Relaxed crystal structures

Cu2HgGeS4 (Pc), relaxed in r2SCAN:
{"group": "Pn", "cell": {"a": 7.576, "b": 6.647, "c": 6.331, "beta": 89.82}, "sites": [["Cu", "2a", 0.25, 0.3211, 0], ["Hg", "2a", 0.7431, 0.3301, 0.0065], ["Cu", "2a", -0.0012, 0.8441, -0.0079], ["Ge", "2a", 0.4972, 0.8308, -0.0067], ["S", "2a", 0.246, 0.3086, 0.3602], ["S", "2a", 0.7495, 0.3436, 0.4076], ["S", "2a", 0.9784, 0.8591, 0.3544], ["S", "2a", 0.5164, 0.8405, 0.3475]]}

Cu2GeS3 (Cc), relaxed in r2SCAN:
{"group": "Cc", "cell": {"a": 11.139, "b": 6.411, "c": 7.18, "beta": 121.15}, "sites": [["Ge", "4a", -0.011, 0.0862, -0.015], ["Cu", "4a", 0.339, 0.0884, 0.0126], ["Cu", "4a", 0.671, 0.0781, -0.006], ["S", "4a", 0.1256, 0.0817, 0.3701], ["S", "4a", 0.4605, 0.0833, 0.3815], ["S", "4a", 0.7915, 0.0883, 0.3637]]}

Cu2GeS3 (P31), relaxed in r2SCAN:
{"group": "P3_1", "cell": {"a": 6.448, "c": 9.139}, "sites": [["Ge", "3a", 0.2306, 0.1249, -0.009], ["Cu", "3a", 0.5525, 0.7773, 0.0023], ["Cu", "3a", 0.8873, 0.4431, 0.0041], ["S", "3a", 0.2217, 0.1083, 0.2494], ["S", "3a", 0.5537, 0.7737, 0.2514], ["S", "3a", 0.8882, 0.4404, 0.2544]]}

Cu2CdGeS4 (Cmc21), relaxed in r2SCAN:
{"group": "Cmc2_1", "cell": {"a": 7.691, "b": 13.041, "c": 6.328}, "sites": [["Cu", "8b", 0.2438, 0.4163, 0], ["Cd", "4a", 0, 0.1699, 0.0057], ["Ge", "4a", 0, 0.3348, 0.4967], ["S", "8b", 0.2318, 0.4188, 0.3621], ["S", "4a", 0, 0.1655, 0.4052], ["S", "4a", 0, 0.3468, 0.8495]]}
